Relaxed structures from a DFT study of NH2 on S's site in free-standing monolayer 2H-MoS2

They can include metastable forms and reference structures, such as a clean host or a free molecule. Learned potentials proposed many of the starting structures, and made any amorphous part.

A slab (H2Mo36NS71, charge +2, net moment 1 μB), relaxed in r2SCAN+rVV10:
110
Lattice="19.0338 0 0 -9.5169 16.4837 0 0 0 19" pbc="T T F"
S 0.01 1.83 7.251
S 1.598 4.587 7.345
S 3.186 1.834 7.353
S 6.349 1.836 7.39
S 9.519 1.836 7.402
S 12.689 1.836 7.401
S 15.847 1.836 7.363
S -1.593 4.578 7.354
S 4.767 4.582 7.384
S 7.935 4.581 7.402
S 11.102 4.58 7.405
S 14.269 4.579 7.392
S -3.177 7.322 7.392
S 0.001 7.334 7.374
S 3.179 7.326 7.388
S 6.35 7.327 7.402
S 9.518 7.326 7.408
S 12.686 7.325 7.405
S -4.765 10.074 7.403
S -1.588 10.076 7.395
S 1.591 10.077 7.394
S 4.764 10.07 7.402
S 7.933 10.07 7.411
S 11.101 10.07 7.408
S -6.353 12.823 7.401
S -3.175 12.823 7.397
S 0.002 12.825 7.397
S 3.177 12.823 7.401
S 6.348 12.809 7.401
S 9.517 12.808 7.4
S -7.925 15.565 7.366
S -4.75 15.567 7.38
S -1.583 15.572 7.395
S 1.584 15.573 7.398
S 4.745 15.57 7.388
S 7.931 15.56 7.421
Mo 3.173 0.008 8.921
Mo 6.342 0.005 8.943
Mo 15.827 0.028 8.939
Mo 0.044 0.078 8.896
Mo -1.54 2.721 8.873
Mo 1.553 2.735 8.865
Mo 4.749 2.75 8.933
Mo 14.288 2.753 8.946
Mo -3.164 5.48 8.936
Mo 0.004 5.484 8.907
Mo 3.168 5.483 8.929
Mo -1.584 8.236 8.939
Mo 1.587 8.236 8.938
Mo 0.002 10.989 8.947
Mo -4.763 13.745 8.947
Mo -1.587 13.74 8.95
Mo -7.941 13.754 8.949
Mo 9.516 0.004 8.953
Mo 12.686 0.003 8.955
Mo 7.928 2.749 8.953
Mo 11.105 2.75 8.959
Mo 6.343 5.492 8.951
Mo 9.517 5.494 8.961
Mo 12.691 5.493 8.957
Mo -4.757 8.238 8.954
Mo 4.759 8.235 8.953
Mo 7.931 8.238 8.963
Mo 11.103 8.239 8.963
Mo -3.175 10.99 8.951
Mo 3.176 10.988 8.953
Mo 6.343 10.984 8.964
Mo 9.521 10.985 8.966
Mo 12.685 10.993 8.959
Mo 1.588 13.74 8.953
Mo 4.765 13.742 8.954
Mo 7.936 13.698 8.961
N 0.021 1.861 9.973
S 7.959 15.61 10.393
S 3.12 1.845 10.463
S 6.328 1.835 10.497
S 9.514 1.833 10.509
S 12.701 1.838 10.508
S 15.917 1.859 10.481
S -1.551 4.527 10.461
S 1.563 4.533 10.459
S 4.745 4.572 10.493
S 7.926 4.577 10.51
S 11.106 4.578 10.514
S 14.289 4.578 10.502
S -3.161 7.309 10.496
S 0.002 7.303 10.481
S 3.164 7.308 10.493
S 6.339 7.319 10.511
S 9.517 7.323 10.517
S 12.695 7.323 10.512
S -4.757 10.074 10.508
S -1.584 10.067 10.497
S 1.585 10.065 10.499
S 4.752 10.063 10.512
S 7.931 10.067 10.52
S 11.109 10.07 10.519
S -6.351 12.838 10.505
S -3.177 12.826 10.502
S -0.001 12.821 10.502
S 3.175 12.823 10.506
S 6.338 12.813 10.518
S 9.532 12.816 10.519
S -7.933 15.625 10.484
S -4.767 15.582 10.492
S -1.592 15.573 10.502
S 1.582 15.571 10.509
S 4.75 15.577 10.508
H 0.036 1.877 10.989
H 7.933 15.602 11.749

A slab (H2Mo36NS71, charge +1), relaxed in r2SCAN+rVV10:
110
Lattice="19.0338 0 0 -9.5169 16.4837 0 0 0 19" pbc="T T F"
S 0.011 1.833 7.255
S 3.19 1.836 7.36
S 6.351 1.837 7.397
S 9.519 1.837 7.408
S 12.687 1.838 7.407
S 15.846 1.839 7.367
S -1.592 4.582 7.359
S 1.6 4.591 7.351
S 4.769 4.583 7.39
S 7.935 4.581 7.408
S 11.102 4.581 7.411
S 14.269 4.583 7.398
S -3.176 7.325 7.398
S 0.001 7.337 7.379
S 3.179 7.327 7.394
S 6.35 7.326 7.408
S 9.519 7.325 7.415
S 12.688 7.326 7.411
S -4.762 10.074 7.41
S -1.588 10.077 7.4
S 1.59 10.077 7.4
S 4.762 10.069 7.409
S 7.934 10.068 7.418
S 11.104 10.069 7.415
S -6.35 12.822 7.408
S -3.173 12.822 7.404
S 0.001 12.824 7.403
S 3.175 12.821 7.407
S 6.346 12.807 7.407
S 9.521 12.806 7.406
S -7.921 15.565 7.372
S -4.747 15.567 7.388
S -1.583 15.571 7.402
S 1.582 15.572 7.405
S 4.742 15.57 7.393
S 7.933 15.561 7.422
Mo 3.175 0.009 8.929
Mo 15.827 0.029 8.942
Mo 0.045 0.08 8.899
Mo -1.539 2.724 8.877
Mo 1.555 2.737 8.871
Mo 4.75 2.751 8.942
Mo -3.164 5.482 8.944
Mo 0.005 5.486 8.915
Mo 3.169 5.484 8.938
Mo -1.583 8.237 8.948
Mo 1.587 8.237 8.947
Mo 6.344 0.006 8.953
Mo 9.515 0.004 8.963
Mo 12.685 0.003 8.962
Mo 7.929 2.75 8.963
Mo 11.105 2.751 8.967
Mo 14.288 2.755 8.953
Mo 6.344 5.493 8.961
Mo 9.518 5.494 8.97
Mo 12.692 5.494 8.965
Mo -4.755 8.238 8.963
Mo 4.758 8.235 8.962
Mo 7.932 8.237 8.972
Mo 11.105 8.239 8.972
Mo -6.346 10.992 8.968
Mo -3.173 10.99 8.961
Mo 0.001 10.989 8.957
Mo 3.175 10.987 8.961
Mo 6.343 10.983 8.972
Mo 9.523 10.985 8.974
Mo -4.76 13.744 8.956
Mo -1.587 13.739 8.959
Mo 1.586 13.74 8.961
Mo 4.764 13.741 8.96
Mo 7.937 13.697 8.964
Mo -7.939 13.754 8.956
N 0.021 1.863 9.977
S 7.959 15.611 10.389
S 3.121 1.847 10.472
S 6.329 1.836 10.51
S 9.514 1.834 10.521
S 12.701 1.839 10.517
S 15.918 1.859 10.486
S -1.55 4.529 10.469
S 1.563 4.534 10.468
S 4.746 4.573 10.505
S 7.926 4.577 10.522
S 11.107 4.579 10.525
S 14.29 4.58 10.512
S -3.159 7.31 10.508
S 0.003 7.304 10.492
S 3.163 7.308 10.505
S 6.34 7.319 10.523
S 9.518 7.322 10.529
S 12.697 7.323 10.524
S -4.754 10.073 10.52
S -1.583 10.066 10.51
S 1.585 10.065 10.511
S 4.752 10.063 10.522
S 7.931 10.066 10.529
S 11.11 10.069 10.529
S -6.349 12.838 10.515
S -3.175 12.825 10.515
S -0.001 12.82 10.515
S 3.174 12.822 10.515
S 6.339 12.813 10.524
S 9.532 12.817 10.525
S -7.933 15.626 10.491
S -4.765 15.582 10.503
S -1.591 15.572 10.514
S 1.581 15.571 10.518
S 4.751 15.578 10.514
H 0.035 1.875 10.993
H 7.932 15.597 11.745

A slab (H2Mo36NS71, charge +1), relaxed in r2SCAN+rVV10:
110
Lattice="19.0338 0 0 -9.5169 16.4837 0 0 0 19" pbc="T T F"
S 0.003 1.83 7.64
S 3.168 1.842 7.663
S 6.343 1.836 7.663
S 9.518 1.835 7.663
S 12.693 1.839 7.664
S 15.865 1.852 7.65
S -1.602 4.565 7.65
S 1.595 4.562 7.66
S 4.76 4.581 7.668
S 7.93 4.582 7.667
S 11.101 4.582 7.666
S 14.27 4.581 7.666
S -3.177 7.319 7.664
S 0.001 7.317 7.659
S 3.176 7.318 7.667
S 6.346 7.326 7.669
S 9.515 7.327 7.668
S 12.685 7.326 7.666
S -4.762 10.07 7.663
S -1.586 10.068 7.66
S 1.59 10.068 7.662
S 4.763 10.071 7.667
S 7.931 10.072 7.669
S 11.1 10.072 7.667
S -6.35 12.819 7.663
S -3.174 12.819 7.66
S 0.003 12.819 7.659
S 3.179 12.82 7.662
S 6.353 12.821 7.667
S 9.516 12.818 7.668
S -7.943 15.566 7.663
S -4.761 15.569 7.658
S -1.585 15.57 7.66
S 1.591 15.57 7.66
S 4.767 15.571 7.659
S 7.95 15.569 7.66
Mo -0.002 0.018 9.214
Mo 3.166 0.003 9.212
Mo 6.343 0.002 9.216
Mo 9.519 0.002 9.216
Mo 12.697 0.004 9.216
Mo 15.879 0.011 9.207
Mo -1.572 2.739 9.184
Mo 1.57 2.74 9.214
Mo 7.931 2.749 9.221
Mo 4.757 2.751 9.223
Mo 11.104 2.75 9.221
Mo 14.279 2.753 9.224
Mo -0.001 5.474 9.207
Mo 3.169 5.485 9.226
Mo 6.345 5.495 9.226
Mo 9.516 5.496 9.225
Mo 12.687 5.496 9.225
Mo 15.858 5.488 9.224
Mo -1.586 8.233 9.216
Mo 1.587 8.233 9.218
Mo 4.759 8.239 9.225
Mo 7.93 8.242 9.226
Mo 11.101 8.242 9.225
Mo 14.273 8.239 9.221
Mo -3.173 10.986 9.216
Mo 0.002 10.985 9.215
Mo 3.175 10.987 9.219
Mo 6.348 10.99 9.225
Mo 9.516 10.989 9.226
Mo 12.687 10.988 9.221
Mo -4.761 13.737 9.216
Mo -1.585 13.736 9.214
Mo 1.591 13.737 9.215
Mo 4.766 13.739 9.218
Mo 7.937 13.744 9.227
Mo 11.099 13.735 9.223
N 0.148 1.747 10.535
S 3.167 1.832 10.771
S 6.345 1.83 10.775
S 9.518 1.831 10.775
S 12.69 1.832 10.775
S 15.881 1.831 10.76
S -1.577 4.562 10.76
S 1.573 4.556 10.775
S 4.759 4.578 10.782
S 7.931 4.578 10.781
S 11.101 4.579 10.78
S 14.271 4.581 10.782
S -3.172 7.325 10.775
S -0.001 7.31 10.767
S 3.169 7.321 10.779
S 6.344 7.326 10.783
S 9.516 7.326 10.782
S 12.688 7.328 10.781
S -4.757 10.073 10.775
S -1.585 10.068 10.77
S 1.586 10.068 10.772
S 4.758 10.073 10.779
S 7.93 10.073 10.783
S 11.104 10.073 10.781
S -6.343 12.82 10.775
S -3.172 12.82 10.77
S 0.002 12.819 10.769
S 3.176 12.823 10.772
S 6.347 12.825 10.779
S 9.517 12.82 10.783
S -7.934 15.573 10.771
S -4.762 15.57 10.77
S -1.586 15.568 10.77
S 1.591 15.569 10.77
S 4.772 15.577 10.767
S 7.944 15.591 10.776
H -0.642 2.207 11.039
H 0.669 1.443 11.36

A slab (H2Mo36NS71, charge +1), relaxed in r2SCAN+rVV10:
110
Lattice="19.0338 0 0 -9.5169 16.4837 0 0 0 19" pbc="T T F"
S 0.001 1.789 7.622
S 3.186 1.831 7.742
S 15.849 1.831 7.743
S -1.632 4.605 7.727
S 1.634 4.605 7.727
S -7.924 15.543 7.745
S 7.926 15.543 7.745
S 6.347 1.835 7.793
S 9.518 1.834 7.804
S 12.689 1.835 7.794
S 4.777 4.583 7.786
S 7.937 4.58 7.804
S 11.099 4.58 7.805
S 14.258 4.584 7.787
S -3.184 7.334 7.79
S 0.001 7.343 7.77
S 3.186 7.334 7.79
S 6.352 7.328 7.805
S 9.518 7.326 7.81
S 12.683 7.328 7.806
S -4.763 10.073 7.802
S -1.588 10.075 7.797
S 1.59 10.075 7.797
S 4.765 10.073 7.802
S 7.933 10.069 7.805
S 11.102 10.069 7.805
S -6.345 12.812 7.791
S -3.172 12.817 7.797
S 0.001 12.82 7.799
S 3.174 12.817 7.797
S 6.347 12.812 7.791
S 9.518 12.808 7.787
S -4.75 15.561 7.777
S -1.583 15.568 7.797
S 1.586 15.568 7.798
S 4.752 15.561 7.778
H 0.001 3.682 9.159
Mo 0.001 0.024 9.259
Mo 3.161 0.003 9.309
Mo 6.338 0.001 9.345
Mo 12.698 0.001 9.346
Mo 15.875 0.004 9.309
Mo -1.557 2.707 9.261
Mo 1.559 2.707 9.26
Mo 4.741 2.747 9.334
Mo 14.295 2.747 9.335
Mo 0.001 5.505 9.305
Mo 3.182 5.491 9.333
Mo 15.853 5.491 9.334
Mo -1.586 8.234 9.345
Mo 1.588 8.234 9.344
Mo -7.936 13.742 9.335
Mo -4.764 13.738 9.345
Mo 4.766 13.738 9.346
Mo 7.938 13.743 9.335
Mo 9.518 0.001 9.356
Mo 7.927 2.748 9.358
Mo 11.109 2.748 9.359
Mo 6.348 5.493 9.358
Mo 9.518 5.494 9.366
Mo 12.688 5.493 9.359
Mo 4.762 8.241 9.358
Mo 7.933 8.242 9.366
Mo 11.103 8.242 9.366
Mo 14.273 8.241 9.358
Mo -6.347 10.991 9.359
Mo -3.175 10.987 9.356
Mo 0.001 10.985 9.354
Mo 3.177 10.987 9.356
Mo 6.349 10.991 9.358
Mo 9.518 10.99 9.358
Mo -1.587 13.736 9.354
Mo 1.589 13.736 9.354
N 0.001 1.79 10.361
S 3.11 1.828 10.864
S 6.323 1.832 10.901
S 9.518 1.831 10.913
S 12.713 1.832 10.902
S 15.926 1.828 10.865
S -1.583 4.54 10.871
S 1.585 4.54 10.871
S 4.751 4.57 10.9
S 7.928 4.575 10.919
S 11.107 4.575 10.919
S 14.285 4.57 10.901
S -3.169 7.314 10.903
S 0.001 7.306 10.892
S 3.17 7.313 10.903
S 6.344 7.323 10.918
S 9.518 7.326 10.924
S 12.692 7.324 10.919
S -4.76 10.075 10.915
S -1.585 10.064 10.907
S 1.587 10.064 10.907
S 4.761 10.074 10.915
S 7.933 10.078 10.919
S 11.103 10.078 10.919
S -6.354 12.835 10.904
S -3.179 12.824 10.907
S 0.001 12.819 10.91
S 3.18 12.824 10.908
S 6.356 12.835 10.904
S 9.518 12.835 10.901
S -7.962 15.611 10.861
S -4.781 15.579 10.888
S -1.593 15.57 10.907
S 1.595 15.57 10.908
S 4.783 15.579 10.889
S 7.965 15.612 10.861
H -0.001 1.798 11.378

A slab (H2Mo36NS71, net moment 1 μB), relaxed in r2SCAN+rVV10:
110
Lattice="19.0338 0 0 -9.5169 16.4837 0 0 0 19" pbc="T T F"
S 15.804 1.805 7.538
S -1.592 4.642 7.537
S 0.005 1.828 7.646
S 6.341 1.832 7.633
S 9.508 1.829 7.621
S 12.666 1.825 7.601
S 4.753 4.578 7.649
S 7.921 4.582 7.633
S 11.088 4.582 7.613
S 14.259 4.588 7.59
S -3.178 7.35 7.6
S 0.014 7.326 7.626
S 6.34 7.326 7.647
S 9.507 7.332 7.632
S 12.679 7.337 7.613
S -4.761 10.082 7.621
S -1.579 10.077 7.623
S 1.595 10.069 7.639
S 7.928 10.077 7.646
S 11.096 10.081 7.633
S -6.346 12.824 7.633
S -3.169 12.821 7.626
S 0.006 12.817 7.63
S 3.181 12.815 7.639
S 9.515 12.825 7.649
S -4.756 15.567 7.631
S -1.585 15.565 7.626
S 1.587 15.561 7.623
S 4.766 15.556 7.626
S 3.165 1.835 7.653
S 1.599 4.542 7.653
S 3.175 7.311 7.652
S 4.763 10.071 7.65
S 6.358 12.826 7.652
S -7.937 15.572 7.653
S 7.969 15.575 7.653
Mo 17.371 2.792 9.011
Mo 14.262 2.745 9.136
Mo -3.177 5.507 9.135
Mo 0.025 0.02 9.229
Mo 9.52 -0.002 9.179
Mo 12.691 0.002 9.171
Mo 15.873 0.007 9.169
Mo 1.58 2.716 9.229
Mo 4.767 2.746 9.2
Mo 7.932 2.746 9.185
Mo 11.099 2.747 9.169
Mo -0.001 5.481 9.169
Mo 3.166 5.479 9.212
Mo 6.343 5.493 9.2
Mo 9.514 5.495 9.182
Mo 12.683 5.498 9.159
Mo -4.76 8.246 9.168
Mo -1.588 8.24 9.171
Mo 1.587 8.237 9.195
Mo 4.757 8.237 9.206
Mo 7.929 8.243 9.198
Mo 11.101 8.244 9.182
Mo -6.343 10.989 9.185
Mo -3.169 10.988 9.179
Mo 0.003 10.986 9.187
Mo 3.175 10.988 9.2
Mo 6.348 10.992 9.206
Mo 9.517 10.991 9.2
Mo -7.925 13.73 9.2
Mo -4.753 13.734 9.186
Mo -1.582 13.734 9.183
Mo 1.59 13.735 9.187
Mo 4.763 13.738 9.195
Mo 7.941 13.75 9.212
Mo -6.334 16.477 9.196
Mo -3.167 16.481 9.186
N 0.307 1.654 10.643
S 6.359 1.825 10.746
S 9.524 1.831 10.734
S 12.697 1.84 10.717
S 15.894 1.859 10.673
S -1.594 4.538 10.673
S 7.938 4.575 10.745
S 11.11 4.578 10.725
S 14.279 4.577 10.693
S -3.175 7.315 10.716
S -0.011 7.311 10.731
S 9.522 7.323 10.743
S 12.693 7.321 10.725
S -4.754 10.067 10.733
S -1.587 10.065 10.734
S 11.11 10.069 10.745
S -6.332 12.812 10.746
S -3.166 12.815 10.738
S 0.002 12.819 10.741
S -4.745 15.56 10.747
S -1.578 15.565 10.738
S 1.593 15.573 10.734
S 4.766 15.585 10.731
S 3.203 1.823 10.758
S 1.556 4.557 10.759
S 4.762 4.574 10.761
S 3.165 7.319 10.759
S 6.347 7.324 10.758
S 1.582 10.07 10.75
S 4.758 10.074 10.759
S 7.934 10.073 10.758
S 3.173 12.826 10.75
S 6.347 12.83 10.759
S 9.523 12.82 10.761
S -7.908 15.546 10.758
S 7.935 15.605 10.759
H -0.51 2.123 11.029
H 0.831 1.349 11.463

A slab (H2Mo36NS71, net moment 1 μB), relaxed in r2SCAN+rVV10:
110
Lattice="19.0338 0 0 -9.5169 16.4837 0 0 0 19" pbc="T T F"
S -0.002 1.822 7.351
S 3.179 1.831 7.446
S -1.593 4.581 7.441
S 1.592 4.583 7.437
S 6.322 12.804 7.447
S 9.54 12.802 7.442
S 6.345 1.833 7.482
S 9.519 1.832 7.493
S 12.691 1.83 7.491
S 15.855 1.822 7.469
S 4.761 4.577 7.472
S 7.932 4.576 7.486
S 11.103 4.576 7.488
S 14.272 4.58 7.475
S -3.174 7.326 7.475
S -0.001 7.335 7.46
S 3.172 7.322 7.472
S 6.344 7.321 7.479
S 9.519 7.321 7.482
S 12.691 7.325 7.482
S -4.757 10.075 7.484
S -1.587 10.078 7.481
S 1.586 10.078 7.48
S 4.751 10.065 7.475
S 7.931 10.066 7.473
S 11.112 10.066 7.476
S -6.346 12.826 7.483
S -3.17 12.823 7.486
S 0.002 12.825 7.49
S 3.174 12.827 7.491
S -7.938 15.57 7.465
S -4.753 15.566 7.474
S -1.581 15.57 7.49
S 1.593 15.572 7.497
S 4.769 15.578 7.502
S 7.929 15.571 7.503
Mo 3.166 0.008 9.014
Mo 6.341 0.003 9.038
Mo 9.519 0.002 9.049
Mo 0.008 0.068 9.004
Mo -1.542 2.733 8.968
Mo 1.546 2.729 8.959
Mo 4.743 2.748 9.025
Mo 7.927 2.748 9.044
Mo 11.107 2.748 9.048
Mo 14.284 2.756 9.033
Mo -3.163 5.485 9.022
Mo 0 5.488 8.998
Mo 3.164 5.482 9.019
Mo 6.341 5.492 9.036
Mo 9.517 5.494 9.042
Mo 12.693 5.496 9.038
Mo -4.755 8.24 9.037
Mo -1.584 8.238 9.028
Mo 1.585 8.237 9.026
Mo 4.755 8.235 9.033
Mo 7.93 8.238 9.033
Mo 11.105 8.241 9.037
Mo -6.346 10.991 9.037
Mo -3.172 10.99 9.04
Mo 0.001 10.988 9.039
Mo 3.174 10.987 9.037
Mo 6.34 10.984 9.024
Mo 9.524 10.985 9.022
Mo -4.761 13.741 9.037
Mo -1.586 13.738 9.045
Mo 1.588 13.737 9.048
Mo 4.767 13.741 9.044
Mo 7.934 13.693 8.956
Mo -7.94 13.752 9.029
Mo 12.697 0.005 9.054
Mo 15.875 0.022 9.067
N 0.009 1.858 10.068
S 3.113 1.841 10.559
S 6.326 1.835 10.591
S 9.515 1.835 10.602
S 12.703 1.842 10.602
S 15.908 1.876 10.573
S -1.554 4.539 10.556
S 1.558 4.533 10.551
S 4.744 4.574 10.583
S 7.926 4.58 10.597
S 11.106 4.583 10.599
S 14.288 4.585 10.588
S -3.163 7.314 10.585
S 0.001 7.308 10.573
S 3.164 7.31 10.582
S 6.341 7.324 10.59
S 9.516 7.328 10.593
S 12.693 7.327 10.594
S -4.759 10.073 10.594
S -1.585 10.066 10.591
S 1.587 10.065 10.59
S 4.761 10.069 10.588
S 7.932 10.076 10.579
S 11.101 10.076 10.59
S -6.356 12.832 10.589
S -3.177 12.822 10.596
S 0 12.817 10.6
S 3.18 12.817 10.597
S 6.369 12.828 10.571
S 9.504 12.833 10.566
S -7.945 15.614 10.572
S -4.772 15.578 10.585
S -1.592 15.571 10.599
S 1.588 15.569 10.605
S 4.766 15.568 10.608
S 7.988 15.757 10.733
H 0.022 1.887 11.085
H 17.545 0.315 11.649

A slab (H2Mo36NS71, net moment 1 μB), relaxed in r2SCAN+rVV10:
110
Lattice="19.0338 0 0 -9.5169 16.4837 0 0 0 19" pbc="T T F"
S 0.013 1.849 7.267
S 3.192 1.839 7.377
S 6.353 1.836 7.42
S 9.519 1.837 7.432
S 12.686 1.837 7.431
S 15.847 1.844 7.384
S -1.594 4.591 7.377
S 1.602 4.6 7.367
S 4.769 4.585 7.412
S 7.936 4.58 7.432
S 11.103 4.579 7.435
S 14.27 4.585 7.421
S -3.175 7.328 7.419
S 0.001 7.343 7.399
S 3.177 7.33 7.414
S 6.35 7.324 7.431
S 9.52 7.323 7.438
S 12.689 7.325 7.435
S -4.759 10.073 7.432
S -1.588 10.078 7.422
S 1.588 10.077 7.42
S 4.757 10.066 7.429
S 7.93 10.064 7.44
S 11.107 10.065 7.439
S -6.345 12.818 7.429
S -3.17 12.82 7.426
S 0 12.824 7.425
S 3.17 12.819 7.429
S 6.338 12.798 7.421
S 9.526 12.798 7.424
S -7.915 15.559 7.392
S -4.745 15.567 7.411
S -1.583 15.57 7.425
S 1.58 15.57 7.427
S 4.738 15.567 7.41
S 7.933 15.555 7.448
Mo 3.176 0.014 8.946
Mo 0.056 0.101 8.907
Mo -1.541 2.734 8.891
Mo 1.56 2.748 8.883
Mo 0.005 5.492 8.931
Mo 6.346 0.005 8.973
Mo 9.515 0.004 8.984
Mo 12.684 0 8.981
Mo 15.815 0.034 8.954
Mo 7.93 2.749 8.984
Mo 4.75 2.751 8.961
Mo 11.105 2.75 8.989
Mo 14.29 2.754 8.973
Mo -3.16 5.489 8.962
Mo 3.168 5.49 8.956
Mo 6.344 5.492 8.981
Mo 9.519 5.493 8.992
Mo 12.692 5.493 8.986
Mo -4.753 8.239 8.985
Mo -1.584 8.239 8.968
Mo 1.587 8.239 8.967
Mo 4.755 8.234 8.981
Mo 7.932 8.235 8.993
Mo 11.106 8.236 8.993
Mo -6.34 10.992 8.989
Mo -3.171 10.989 8.982
Mo 0.001 10.99 8.977
Mo 3.171 10.985 8.981
Mo 6.335 10.979 8.99
Mo 9.521 10.979 8.993
Mo -7.934 13.741 8.974
Mo -4.758 13.74 8.976
Mo -1.585 13.739 8.981
Mo 1.583 13.738 8.982
Mo 4.762 13.738 8.977
Mo 7.929 13.667 8.978
N 0.024 1.878 9.984
S 7.963 15.602 10.38
S 3.117 1.85 10.487
S 6.329 1.835 10.527
S 9.515 1.834 10.541
S 12.702 1.837 10.534
S 15.925 1.859 10.501
S -1.55 4.533 10.484
S 1.564 4.539 10.482
S 4.744 4.575 10.521
S 7.925 4.576 10.542
S 11.108 4.578 10.545
S 14.294 4.581 10.529
S -3.158 7.312 10.527
S 0.002 7.308 10.51
S 3.161 7.31 10.524
S 6.339 7.318 10.541
S 9.519 7.322 10.549
S 12.697 7.322 10.544
S -4.752 10.073 10.54
S -1.583 10.067 10.53
S 1.583 10.065 10.53
S 4.748 10.061 10.54
S 7.927 10.064 10.546
S 11.112 10.068 10.546
S -6.347 12.835 10.533
S -3.173 12.824 10.534
S -0.001 12.82 10.535
S 3.172 12.821 10.532
S 6.333 12.807 10.542
S 9.534 12.812 10.541
S -7.935 15.624 10.498
S -4.767 15.584 10.518
S -1.592 15.571 10.534
S 1.582 15.569 10.538
S 4.753 15.576 10.529
H 0.041 1.894 10.999
H 7.917 15.594 11.733

A slab (H2Mo36NS71, charge +1), relaxed in HSE06:
110
Lattice="18.902 0 0 -9.451 16.3696 0 0 0 19" pbc="T T F"
S 0.012 1.821 7.268
S 3.166 1.825 7.366
S 6.306 1.825 7.399
S 9.453 1.825 7.41
S 12.6 1.826 7.41
S 15.737 1.829 7.374
S -1.581 4.551 7.366
S 1.586 4.559 7.358
S 4.735 4.551 7.393
S 7.88 4.55 7.41
S 11.026 4.55 7.412
S 14.171 4.552 7.4
S -3.153 7.275 7.4
S 0.001 7.286 7.383
S 3.156 7.277 7.396
S 6.306 7.276 7.41
S 9.453 7.275 7.416
S 12.6 7.277 7.412
S -4.729 10.005 7.411
S -1.577 10.007 7.402
S 1.579 10.008 7.401
S 4.729 10 7.411
S 7.879 10 7.419
S 11.027 10 7.417
S -6.306 12.734 7.411
S -3.151 12.733 7.405
S 0.001 12.735 7.405
S 3.153 12.734 7.409
S 6.303 12.72 7.41
S 9.454 12.719 7.41
S -7.867 15.46 7.379
S -4.714 15.46 7.391
S -1.572 15.464 7.404
S 1.571 15.465 7.407
S 4.709 15.463 7.397
S 7.877 15.455 7.431
Mo 3.155 0.009 8.926
Mo 6.3 0.007 8.947
Mo 15.716 0.03 8.94
Mo 0.045 0.079 8.902
Mo -1.529 2.706 8.878
Mo 1.543 2.72 8.873
Mo 4.718 2.733 8.937
Mo 14.189 2.738 8.948
Mo -3.142 5.446 8.939
Mo 3.147 5.447 8.933
Mo 0.004 5.451 8.913
Mo -1.573 8.181 8.943
Mo 1.576 8.181 8.942
Mo 9.449 0.005 8.956
Mo 12.597 0.003 8.956
Mo 7.874 2.731 8.956
Mo 11.028 2.733 8.96
Mo 6.3 5.456 8.954
Mo 9.452 5.457 8.963
Mo 12.604 5.457 8.958
Mo -4.722 8.182 8.957
Mo 4.725 8.179 8.955
Mo 7.877 8.181 8.965
Mo 11.028 8.183 8.965
Mo -6.302 10.916 8.962
Mo -3.151 10.915 8.954
Mo 0.001 10.914 8.95
Mo 3.152 10.911 8.955
Mo 6.298 10.908 8.966
Mo 9.457 10.909 8.968
Mo -4.726 13.649 8.95
Mo -1.576 13.645 8.952
Mo 1.575 13.645 8.955
Mo 4.731 13.647 8.955
Mo 7.881 13.603 8.962
Mo -7.884 13.658 8.952
N 0.02 1.853 9.972
S 7.901 15.501 10.381
S 3.103 1.834 10.462
S 6.286 1.824 10.496
S 9.448 1.822 10.506
S 12.611 1.828 10.503
S 15.803 1.849 10.476
S -1.542 4.503 10.459
S 1.554 4.508 10.458
S 4.714 4.543 10.491
S 7.872 4.547 10.507
S 11.03 4.549 10.51
S 14.19 4.551 10.499
S -3.138 7.262 10.494
S 0.002 7.258 10.48
S 3.142 7.259 10.492
S 6.296 7.269 10.508
S 9.452 7.272 10.514
S 12.608 7.274 10.509
S -4.721 10.004 10.505
S -1.573 9.998 10.496
S 1.574 9.997 10.497
S 4.718 9.993 10.507
S 7.876 9.997 10.515
S 11.034 10 10.514
S -6.303 12.748 10.501
S -3.152 12.737 10.5
S -0.001 12.732 10.5
S 3.151 12.734 10.501
S 6.292 12.722 10.511
S 9.468 12.726 10.513
S -7.872 15.514 10.48
S -4.729 15.474 10.49
S -1.58 15.465 10.5
S 1.569 15.463 10.504
S 4.714 15.47 10.501
H 0.032 1.871 10.985
H 7.871 15.492 11.732
